Relaxed structures from a DFT study of these cases:
- tricarbonyl(trimethylenemethane)ruthenium adsorbed on a full inhibitor layer of butyltrihydroxysilane (bound by Si(nBu)(OH)3 → SiC4H11O3* + ½ H2; 5.6 per nm²) on bare TiN(100)
- the reaction [C4H11O3Si]* + Ru(tmm)(CO)3 → [C4H11O3Si]Ru(tmm)(CO)2* + CO (Ru(tmm)(CO)3 = tricarbonyl(trimethylenemethane)ruthenium) at a full inhibitor layer of butyltrihydroxysilane (bound by Si(nBu)(OH)3 → SiC4H11O3* + ½ H2; 5.6 per nm²) on bare TiN(100)
- the reaction Ru(tmm)(CO)3 → Ru(tmm)(CO)2* + CO* (Ru(tmm)(CO)3 = tricarbonyl(trimethylenemethane)ruthenium) at a full inhibitor layer of butyltrihydroxysilane (bound by Si(nBu)(OH)3 → SiC4H11O3* + ½ H2; 5.6 per nm²) on bare TiN(100)
- tricarbonyl(trimethylenemethane)ruthenium adsorbed on a full inhibitor layer of butyltrihydroxysilane (bound by Si(nBu)(OH)3 → SiC4H11O3* + ½ H2; 5.6 per nm²), less one molecule per cell, on bare TiN(100)
- the reaction [C4H11O3Si]* + Ru(tmm)(CO)3 → [C4H11O3Si]Ru(tmm)(CO)2* + CO (Ru(tmm)(CO)3 = tricarbonyl(trimethylenemethane)ruthenium) at a full inhibitor layer of butyltrihydroxysilane (bound by Si(nBu)(OH)3 → SiC4H11O3* + ½ H2; 5.6 per nm²), less one molecule per cell, on bare TiN(100)
- the reaction Ru(tmm)(CO)3 → Ru(tmm)(CO)2* + CO* (Ru(tmm)(CO)3 = tricarbonyl(trimethylenemethane)ruthenium) at a full inhibitor layer of butyltrihydroxysilane (bound by Si(nBu)(OH)3 → SiC4H11O3* + ½ H2; 5.6 per nm²), less one molecule per cell, on bare TiN(100)

They can include metastable forms and reference structures, such as a clean host or a free molecule. Learned potentials proposed many of the starting structures, and made any amorphous part.

A slab (C47H116N80O33RuSi10Ti80), relaxed in r2SCAN+rVV10 with the first 80 atoms held:
367
Lattice="13.3585 0 0 0 13.3585 0 0 0 32.5" pbc="T T F"
N 0 0 6
N 6.679 0 6
Ti 4.676 0.668 6
Ti 11.355 0.668 6
N 2.672 1.336 6
N 9.351 1.336 6
Ti 0.668 2.004 6
Ti 7.347 2.004 6
N 5.343 2.672 6
N 12.023 2.672 6
Ti 3.34 3.34 6
Ti 10.019 3.34 6
N 1.336 4.008 6
N 8.015 4.008 6
Ti 6.011 4.676 6
Ti 12.691 4.676 6
N 4.008 5.343 6
N 10.687 5.343 6
Ti 2.004 6.011 6
Ti 8.683 6.011 6
N 0 6.679 6
N 6.679 6.679 6
Ti 4.676 7.347 6
Ti 11.355 7.347 6
N 2.672 8.015 6
N 9.351 8.015 6
Ti 0.668 8.683 6
Ti 7.347 8.683 6
N 5.343 9.351 6
N 12.023 9.351 6
Ti 3.34 10.019 6
Ti 10.019 10.019 6
N 1.336 10.687 6
N 8.015 10.687 6
Ti 6.011 11.355 6
Ti 12.691 11.355 6
N 4.008 12.023 6
N 10.687 12.023 6
Ti 2.004 12.691 6
Ti 8.683 12.691 6
Ti 0 0 8.112
Ti 6.679 0 8.112
N 4.676 0.668 8.112
N 11.355 0.668 8.112
Ti 2.672 1.336 8.112
Ti 9.351 1.336 8.112
N 0.668 2.004 8.112
N 7.347 2.004 8.112
Ti 5.343 2.672 8.112
Ti 12.023 2.672 8.112
N 3.34 3.34 8.112
N 10.019 3.34 8.112
Ti 1.336 4.008 8.112
Ti 8.015 4.008 8.112
N 6.011 4.676 8.112
N 12.691 4.676 8.112
Ti 4.008 5.343 8.112
Ti 10.687 5.343 8.112
N 2.004 6.011 8.112
N 8.683 6.011 8.112
Ti 0 6.679 8.112
Ti 6.679 6.679 8.112
N 4.676 7.347 8.112
N 11.355 7.347 8.112
Ti 2.672 8.015 8.112
Ti 9.351 8.015 8.112
N 0.668 8.683 8.112
N 7.347 8.683 8.112
Ti 5.343 9.351 8.112
Ti 12.023 9.351 8.112
N 3.34 10.019 8.112
N 10.019 10.019 8.112
Ti 1.336 10.687 8.112
Ti 8.015 10.687 8.112
N 6.011 11.355 8.112
N 12.691 11.355 8.112
Ti 4.008 12.023 8.112
Ti 10.687 12.023 8.112
N 2.004 12.691 8.112
N 8.683 12.691 8.112
N 0.002 0.001 10.242
Ti 4.675 0.671 10.235
Ti 11.357 0.666 10.218
N 9.353 1.337 10.243
Ti 0.667 2.006 10.235
Ti 7.349 2.002 10.218
N 5.345 2.673 10.243
Ti 3.341 3.338 10.218
Ti 10.018 3.342 10.235
N 1.338 4.009 10.242
Ti 6.011 4.678 10.235
Ti 12.692 4.674 10.218
N 10.689 5.344 10.242
Ti 2.003 6.014 10.235
Ti 8.685 6.01 10.218
N 6.681 6.68 10.242
Ti 4.677 7.346 10.218
Ti 11.354 7.35 10.235
N 2.674 8.016 10.242
Ti 0.67 8.682 10.218
Ti 7.347 8.686 10.235
N 12.024 9.352 10.242
Ti 3.339 10.022 10.235
Ti 10.021 10.017 10.218
N 8.017 10.688 10.243
Ti 6.013 11.353 10.218
Ti 12.69 11.358 10.235
N 4.009 12.024 10.242
Ti 2.006 12.689 10.218
Ti 8.683 12.694 10.236
N 6.679 0 10.263
N 2.671 1.336 10.263
N 12.022 2.672 10.263
N 8.015 4.008 10.263
N 4.007 5.344 10.262
N -0.001 6.679 10.263
N 9.351 8.015 10.263
N 5.343 9.351 10.263
N 1.335 10.687 10.263
N 10.686 12.023 10.263
Ti 0.001 0.003 12.323
N 4.669 0.68 12.324
N 11.362 0.657 12.277
Ti 9.352 1.339 12.324
N 0.662 2.015 12.324
N 7.354 1.992 12.277
Ti 5.344 2.674 12.323
N 3.347 3.328 12.276
N 10.013 3.351 12.324
Ti 1.337 4.01 12.322
N 6.005 4.687 12.324
N 12.697 4.664 12.276
Ti 10.687 5.346 12.323
N 1.997 6.023 12.323
N 8.69 6 12.277
Ti 6.68 6.682 12.323
N 4.682 7.336 12.276
N 11.348 7.359 12.323
Ti 2.672 8.018 12.323
N 0.675 8.672 12.276
N 7.341 8.695 12.324
Ti 12.023 9.354 12.322
N 3.333 10.031 12.324
N 10.026 10.008 12.277
Ti 8.016 10.69 12.323
N 6.018 11.343 12.277
N 12.684 11.366 12.324
Ti 4.008 12.025 12.323
N 2.011 12.679 12.277
N 8.677 12.702 12.324
Ti 6.683 0.003 12.42
Ti 2.676 1.338 12.42
Ti 12.026 2.674 12.42
Ti 8.019 4.01 12.42
Ti 4.012 5.346 12.418
Ti 0.003 6.682 12.419
Ti 9.354 8.018 12.42
Ti 5.347 9.353 12.42
Ti 1.34 10.689 12.419
Ti 10.691 12.025 12.42
O 0.173 0.068 14.412
O 2.535 1.253 14.391
O 9.525 1.406 14.413
O 11.885 2.591 14.391
O 5.516 2.74 14.413
O 7.876 3.926 14.391
O 1.508 4.077 14.41
O 3.87 5.265 14.387
O 10.857 5.413 14.411
O 13.218 6.599 14.389
O 6.85 6.749 14.412
O 9.211 7.934 14.39
O 2.843 8.085 14.411
O 5.204 9.269 14.391
O 12.194 9.42 14.41
O 1.197 10.604 14.39
O 8.188 10.757 14.413
O 10.548 11.942 14.391
O 4.18 12.091 14.411
O 6.541 13.277 14.39
H 9.128 0.635 14.957
H 5.12 1.969 14.956
H 1.114 3.305 14.954
H 10.462 4.642 14.955
H 6.455 5.978 14.955
H 2.446 7.314 14.954
H 11.797 8.649 14.954
H 7.792 9.986 14.957
H 3.784 11.319 14.955
H 13.136 12.655 14.955
H 3.676 1.052 15.228
H 13.027 2.388 15.226
H 9.018 3.725 15.228
H 5.011 5.061 15.226
H 1.001 6.397 15.224
H 10.352 7.734 15.226
H 6.346 9.07 15.228
H 2.339 10.403 15.227
H 11.69 11.74 15.227
H 7.684 13.078 15.23
Si 1.28 0.875 15.34
Si 10.631 2.213 15.342
Si 6.622 3.548 15.34
Si 2.616 4.886 15.335
Si 11.964 6.221 15.339
Si 7.957 7.557 15.34
Si 3.95 8.89 15.34
Si 13.301 10.226 15.338
Si 9.295 11.565 15.341
Si 5.287 12.898 15.339
O 4.541 0.933 15.781
O 0.535 2.27 15.778
O 9.884 3.608 15.78
O 5.876 4.943 15.778
O 1.868 6.279 15.775
O 11.218 7.617 15.777
O 7.212 8.952 15.78
O 3.205 10.286 15.779
O 12.556 11.621 15.778
O 8.549 12.96 15.781
H 11.41 0.27 16.586
H 7.41 1.607 16.581
H 3.402 2.943 16.567
H 12.738 4.276 16.579
H 8.738 5.612 16.578
H 4.731 6.944 16.574
H 0.724 8.279 16.573
H 10.081 9.622 16.58
H 6.075 10.953 16.57
H 2.07 12.289 16.57
C 11.139 1.295 16.866
C 7.129 2.628 16.864
C 3.123 3.964 16.854
C 12.469 5.3 16.861
C 8.462 6.634 16.862
C 4.455 7.965 16.861
C 0.449 9.301 16.859
C 9.803 10.644 16.864
C 5.796 11.972 16.859
C 1.788 13.308 16.861
H 2.727 0.411 17.187
H 12.083 1.752 17.182
H 8.068 3.091 17.188
H 4.061 4.423 17.184
H 0.055 5.754 17.181
H 9.404 7.092 17.185
H 5.396 8.423 17.185
H 1.391 9.758 17.181
H 10.745 11.105 17.184
H 6.736 12.433 17.183
H 9.24 0.811 17.8
H 5.223 2.134 17.778
H 1.206 3.482 17.753
H 10.562 4.827 17.783
H 6.555 6.15 17.78
H 2.548 7.478 17.778
H 11.904 8.809 17.78
H 7.899 10.158 17.786
H 3.892 11.477 17.778
H 13.239 12.809 17.769
C 2.16 3.925 18.045
C 10.192 1.273 18.071
C 6.173 2.593 18.061
C 11.517 5.278 18.061
C 7.508 6.602 18.062
C 3.501 7.929 18.061
C 12.855 9.268 18.059
C 8.852 10.613 18.064
C 4.844 11.931 18.059
C 0.832 13.262 18.057
H 0.604 0.924 18.385
H 9.963 2.301 18.377
H 5.942 3.617 18.378
H 1.942 4.948 18.373
H 11.297 6.306 18.374
H 7.285 7.628 18.38
H 3.278 8.953 18.383
H 12.625 10.294 18.372
H 8.628 11.639 18.381
H 4.619 12.954 18.384
H 3.007 2.129 18.846
H 7.041 0.815 18.887
H 12.36 3.492 18.894
H 8.36 4.816 18.885
H 4.353 6.14 18.878
H 0.359 7.491 18.892
H 9.707 8.829 18.892
H 5.695 10.139 18.874
H 1.697 11.473 18.862
H 11.058 12.863 18.915
C 10.803 0.519 19.246
C 6.774 1.822 19.231
C 2.745 3.132 19.206
C 12.115 4.507 19.233
C 8.109 5.828 19.229
C 4.1 7.15 19.227
C 0.102 8.503 19.23
C 9.456 9.842 19.233
C 5.45 11.151 19.221
C 1.428 12.475 19.22
H 11.754 0.991 19.52
H 7.718 2.294 19.526
H 3.69 3.592 19.518
H 13.071 4.965 19.511
H 9.062 6.289 19.513
H 5.052 7.611 19.513
H 1.053 8.971 19.511
H 10.41 10.305 19.512
H 6.407 11.609 19.498
H 2.372 12.943 19.525
H 0.866 2.545 20.122
H 12.914 11.879 20.141
H 4.915 1.222 20.173
H 10.257 3.952 20.208
H 6.254 5.252 20.202
H 2.245 6.567 20.192
H 11.609 7.923 20.204
H 7.604 9.27 20.211
H 3.598 10.589 20.205
H 8.958 13.305 20.236
C 5.855 1.715 20.439
C 1.814 3.011 20.402
C 7.202 5.738 20.448
C 3.191 7.052 20.443
C 12.554 8.415 20.449
C 4.552 11.066 20.445
C 0.501 12.351 20.42
C 9.904 0.442 20.471
C 11.209 4.43 20.453
C 8.553 9.757 20.454
H 5.607 2.701 20.841
H 1.585 3.991 20.831
H 10.985 5.427 20.842
H 6.968 6.73 20.842
H 2.956 8.043 20.841
H 12.316 9.408 20.839
H 8.321 10.751 20.845
H 4.332 12.06 20.842
H 0.264 13.33 20.844
H 9.67 1.439 20.853
H 6.323 1.135 21.239
H 2.264 2.402 21.188
H 7.673 5.164 21.249
H 3.659 6.474 21.243
H 5.022 10.488 21.244
H 0.952 11.74 21.208
H 11.675 3.854 21.255
H 13.028 7.845 21.253
H 9.025 9.185 21.256
H 10.384 13.243 21.279
H 2.533 13.247 22.156
H 4.055 0.868 22.484
O 12.808 1.833 22.761
C 3.171 0.381 22.879
C 0.418 1.779 23.37
O 3.273 4.292 23.496
C 2.795 3.31 23.838
H 1.28 12.255 24.032
C 3.194 13.257 24.225
Ru 2.046 1.628 24.362
C 1.941 12.774 24.715
H 4.839 1.194 24.792
C 3.937 0.706 25.141
H 1.859 12.501 25.76
C 1.341 2.19 26.05
H 3.903 0.465 26.196
O 0.934 2.5 27.073

A slab (C47H116N80O33RuSi10Ti80), relaxed in r2SCAN+rVV10 with the first 80 atoms held:
367
Lattice="13.3585 0 0 0 13.3585 0 0 0 32.5" pbc="T T F"
N 0 0 6
N 6.679 0 6
Ti 4.676 0.668 6
Ti 11.355 0.668 6
N 2.672 1.336 6
N 9.351 1.336 6
Ti 0.668 2.004 6
Ti 7.347 2.004 6
N 5.343 2.672 6
N 12.023 2.672 6
Ti 3.34 3.34 6
Ti 10.019 3.34 6
N 1.336 4.008 6
N 8.015 4.008 6
Ti 6.011 4.676 6
Ti 12.691 4.676 6
N 4.008 5.343 6
N 10.687 5.343 6
Ti 2.004 6.011 6
Ti 8.683 6.011 6
N 0 6.679 6
N 6.679 6.679 6
Ti 4.676 7.347 6
Ti 11.355 7.347 6
N 2.672 8.015 6
N 9.351 8.015 6
Ti 0.668 8.683 6
Ti 7.347 8.683 6
N 5.343 9.351 6
N 12.023 9.351 6
Ti 3.34 10.019 6
Ti 10.019 10.019 6
N 1.336 10.687 6
N 8.015 10.687 6
Ti 6.011 11.355 6
Ti 12.691 11.355 6
N 4.008 12.023 6
N 10.687 12.023 6
Ti 2.004 12.691 6
Ti 8.683 12.691 6
Ti 0 0 8.112
Ti 6.679 0 8.112
N 4.676 0.668 8.112
N 11.355 0.668 8.112
Ti 2.672 1.336 8.112
Ti 9.351 1.336 8.112
N 0.668 2.004 8.112
N 7.347 2.004 8.112
Ti 5.343 2.672 8.112
Ti 12.023 2.672 8.112
N 3.34 3.34 8.112
N 10.019 3.34 8.112
Ti 1.336 4.008 8.112
Ti 8.015 4.008 8.112
N 6.011 4.676 8.112
N 12.691 4.676 8.112
Ti 4.008 5.343 8.112
Ti 10.687 5.343 8.112
N 2.004 6.011 8.112
N 8.683 6.011 8.112
Ti 0 6.679 8.112
Ti 6.679 6.679 8.112
N 4.676 7.347 8.112
N 11.355 7.347 8.112
Ti 2.672 8.015 8.112
Ti 9.351 8.015 8.112
N 0.668 8.683 8.112
N 7.347 8.683 8.112
Ti 5.343 9.351 8.112
Ti 12.023 9.351 8.112
N 3.34 10.019 8.112
N 10.019 10.019 8.112
Ti 1.336 10.687 8.112
Ti 8.015 10.687 8.112
N 6.011 11.355 8.112
N 12.691 11.355 8.112
Ti 4.008 12.023 8.112
Ti 10.687 12.023 8.112
N 2.004 12.691 8.112
N 8.683 12.691 8.112
N 0.002 0.001 10.243
Ti 4.675 0.671 10.236
Ti 11.357 0.667 10.219
N 9.353 1.337 10.243
Ti 0.667 2.006 10.235
Ti 7.349 2.002 10.219
N 5.346 2.673 10.243
Ti 3.341 3.338 10.219
Ti 10.018 3.342 10.236
N 1.338 4.009 10.242
Ti 6.011 4.678 10.235
Ti 12.692 4.674 10.219
N 10.689 5.345 10.243
Ti 2.003 6.014 10.235
Ti 8.685 6.01 10.219
N 6.681 6.68 10.243
Ti 4.677 7.346 10.218
Ti 11.354 7.35 10.235
N 2.674 8.016 10.242
Ti 0.67 8.682 10.218
Ti 7.347 8.686 10.235
N 12.025 9.352 10.242
Ti 3.339 10.022 10.235
Ti 10.021 10.018 10.219
N 8.017 10.688 10.243
Ti 6.013 11.353 10.219
Ti 12.69 11.358 10.235
N 4.01 12.024 10.243
Ti 2.006 12.689 10.219
Ti 8.683 12.694 10.236
N 6.679 0 10.263
N 2.671 1.336 10.263
N 12.022 2.672 10.263
N 8.015 4.008 10.263
N 4.007 5.343 10.263
N -0.001 6.679 10.263
N 9.35 8.015 10.263
N 5.343 9.351 10.263
N 1.335 10.687 10.263
N 10.686 12.023 10.263
Ti 0.001 0.003 12.323
N 4.67 0.68 12.324
N 11.362 0.657 12.277
Ti 9.352 1.339 12.323
N 0.662 2.015 12.324
N 7.354 1.993 12.277
Ti 5.344 2.674 12.322
N 3.347 3.328 12.276
N 10.013 3.351 12.324
Ti 1.337 4.01 12.322
N 6.005 4.687 12.323
N 12.697 4.664 12.276
Ti 10.687 5.346 12.322
N 1.997 6.023 12.323
N 8.69 6 12.277
Ti 6.68 6.682 12.322
N 4.682 7.336 12.276
N 11.348 7.359 12.323
Ti 2.672 8.018 12.322
N 0.675 8.672 12.276
N 7.341 8.695 12.324
Ti 12.023 9.354 12.322
N 3.334 10.031 12.323
N 10.026 10.008 12.277
Ti 8.016 10.69 12.323
N 6.018 11.343 12.277
N 12.685 11.367 12.323
Ti 4.009 12.025 12.322
N 2.011 12.679 12.277
N 8.677 12.702 12.324
Ti 6.683 0.003 12.421
Ti 2.676 1.338 12.421
Ti 12.027 2.674 12.422
Ti 8.019 4.01 12.421
Ti 4.012 5.346 12.419
Ti 0.004 6.682 12.42
Ti 9.355 8.018 12.421
Ti 5.347 9.353 12.421
Ti 1.34 10.689 12.42
Ti 10.691 12.025 12.421
O 0.173 0.069 14.413
O 2.535 1.253 14.391
O 9.524 1.406 14.413
O 11.885 2.59 14.392
O 5.515 2.74 14.413
O 7.877 3.926 14.391
O 1.507 4.077 14.41
O 3.871 5.264 14.387
O 10.857 5.413 14.411
O 13.219 6.598 14.389
O 6.85 6.75 14.412
O 9.211 7.934 14.39
O 2.843 8.085 14.41
O 5.205 9.269 14.391
O 12.193 9.42 14.409
O 1.198 10.604 14.39
O 8.188 10.758 14.413
O 10.549 11.942 14.391
O 4.179 12.091 14.411
O 6.542 13.277 14.391
H 9.129 0.635 14.956
H 5.121 1.969 14.955
H 1.114 3.306 14.954
H 10.463 4.642 14.954
H 6.456 5.978 14.954
H 2.447 7.314 14.953
H 11.797 8.649 14.953
H 7.793 9.987 14.956
H 3.785 11.32 14.954
H 13.137 12.655 14.955
H 3.678 1.051 15.232
H 13.029 2.387 15.231
H 9.02 3.725 15.231
H 5.013 5.06 15.229
H 1.003 6.395 15.227
H 10.353 7.732 15.228
H 6.347 9.069 15.23
H 2.341 10.402 15.23
H 11.693 11.739 15.23
H 7.686 13.076 15.232
Si 1.281 0.875 15.341
Si 10.631 2.213 15.342
Si 6.623 3.547 15.341
Si 2.616 4.885 15.336
Si 11.965 6.22 15.339
Si 7.957 7.556 15.341
Si 3.95 8.889 15.34
Si 13.302 10.224 15.338
Si 9.296 11.564 15.341
Si 5.288 12.896 15.34
O 4.543 0.932 15.783
O 0.536 2.269 15.781
O 9.886 3.607 15.782
O 5.877 4.942 15.781
O 1.869 6.278 15.777
O 11.22 7.615 15.778
O 7.213 8.951 15.782
O 3.206 10.284 15.781
O 12.558 11.619 15.78
O 8.551 12.959 15.783
H 11.39 0.26 16.582
H 7.392 1.597 16.576
H 3.38 2.932 16.567
H 12.722 4.267 16.576
H 8.722 5.604 16.574
H 4.714 6.935 16.57
H 0.705 8.267 16.566
H 10.064 9.613 16.576
H 6.059 10.943 16.565
H 2.054 12.281 16.564
C 11.136 1.289 16.864
C 7.127 2.622 16.862
C 3.12 3.957 16.853
C 12.467 5.294 16.859
C 8.46 6.629 16.861
C 4.453 7.96 16.859
C 0.446 9.292 16.856
C 9.802 10.638 16.862
C 5.794 11.966 16.857
C 1.787 13.302 16.859
H 2.733 0.392 17.183
H 12.089 1.731 17.176
H 8.074 3.07 17.183
H 4.068 4.402 17.176
H 0.06 5.736 17.176
H 9.409 7.075 17.18
H 5.402 8.404 17.18
H 1.397 9.735 17.175
H 10.751 11.086 17.179
H 6.741 12.413 17.177
H 9.234 0.834 17.806
H 5.217 2.156 17.783
H 1.203 3.505 17.768
H 10.557 4.845 17.789
H 6.55 6.169 17.786
H 2.543 7.498 17.783
H 11.899 8.826 17.784
H 7.895 10.177 17.792
H 3.886 11.497 17.783
H 13.231 12.836 17.77
C 10.195 1.28 18.073
C 6.176 2.597 18.063
C 2.165 3.938 18.051
C 11.519 5.283 18.063
C 7.511 6.608 18.064
C 3.504 7.935 18.063
C 12.857 9.271 18.059
C 8.856 10.618 18.066
C 4.848 11.934 18.061
C 0.834 13.264 18.058
H 0.631 0.928 18.398
H 9.986 2.311 18.384
H 5.965 3.624 18.386
H 1.962 4.965 18.375
H 11.314 6.314 18.377
H 7.303 7.636 18.385
H 3.297 8.962 18.388
H 12.644 10.298 18.376
H 8.648 11.646 18.386
H 4.64 12.959 18.392
H 1.661 11.447 18.84
H 7.012 0.798 18.877
H 2.985 2.131 18.861
H 12.336 3.485 18.895
H 8.338 4.808 18.882
H 4.33 6.131 18.874
H 0.335 7.477 18.884
H 9.685 8.82 18.888
H 5.668 10.123 18.865
H 11.028 12.849 18.908
C 10.8 0.511 19.243
C 6.769 1.81 19.227
C 2.749 3.144 19.213
C 12.112 4.505 19.232
C 8.106 5.823 19.228
C 4.098 7.145 19.224
C 0.099 8.493 19.226
C 9.455 9.837 19.231
C 5.447 11.14 19.216
C 1.418 12.452 19.209
H 11.763 0.961 19.508
H 7.725 2.262 19.516
H 3.707 3.588 19.505
H 13.078 4.947 19.503
H 9.069 6.269 19.503
H 5.059 7.589 19.504
H 1.059 8.944 19.5
H 10.418 10.283 19.502
H 6.415 11.577 19.486
H 2.374 12.894 19.513
H 12.896 11.89 20.136
H 4.904 1.249 20.182
H 0.874 2.601 20.166
H 10.252 3.985 20.222
H 6.249 5.28 20.214
H 2.238 6.598 20.202
H 11.602 7.946 20.212
H 7.601 9.298 20.224
H 3.591 10.619 20.216
H 8.95 13.339 20.25
C 5.857 1.719 20.441
C 1.833 3.058 20.424
C 3.196 7.064 20.447
C 4.559 11.071 20.449
C 0.494 12.338 20.413
C 9.91 0.453 20.476
C 11.214 4.448 20.459
C 7.207 5.75 20.453
C 12.558 8.419 20.451
C 8.559 9.768 20.459
H 5.635 2.71 20.847
H 1.625 4.049 20.838
H 11.01 5.45 20.846
H 6.994 6.747 20.847
H 2.984 8.059 20.848
H 12.341 9.416 20.844
H 0.281 13.319 20.846
H 9.704 1.455 20.861
H 8.348 10.767 20.85
H 4.368 12.069 20.852
H 6.318 1.127 21.236
H 2.285 2.457 21.215
H 3.658 6.476 21.243
H 5.022 10.478 21.241
H 0.936 11.711 21.193
H 11.675 3.867 21.26
H 7.674 5.17 21.251
H 13.026 7.841 21.251
H 9.028 9.19 21.258
H 10.384 13.242 21.278
H 2.522 13.282 22.062
H 4.03 0.881 22.497
O 12.761 1.819 22.719
C 3.135 0.371 22.834
C 0.36 1.732 23.341
O 3.197 4.234 23.687
H 1.214 12.173 23.834
C 2.713 3.232 23.957
C 3.121 13.16 24.146
Ru 1.963 1.518 24.359
C 1.854 12.646 24.568
H 4.744 1.06 24.844
C 3.834 0.549 25.134
H 1.744 12.305 25.589
C 1.21 1.973 26.059
H 3.77 0.24 26.17
O 0.781 2.215 27.091
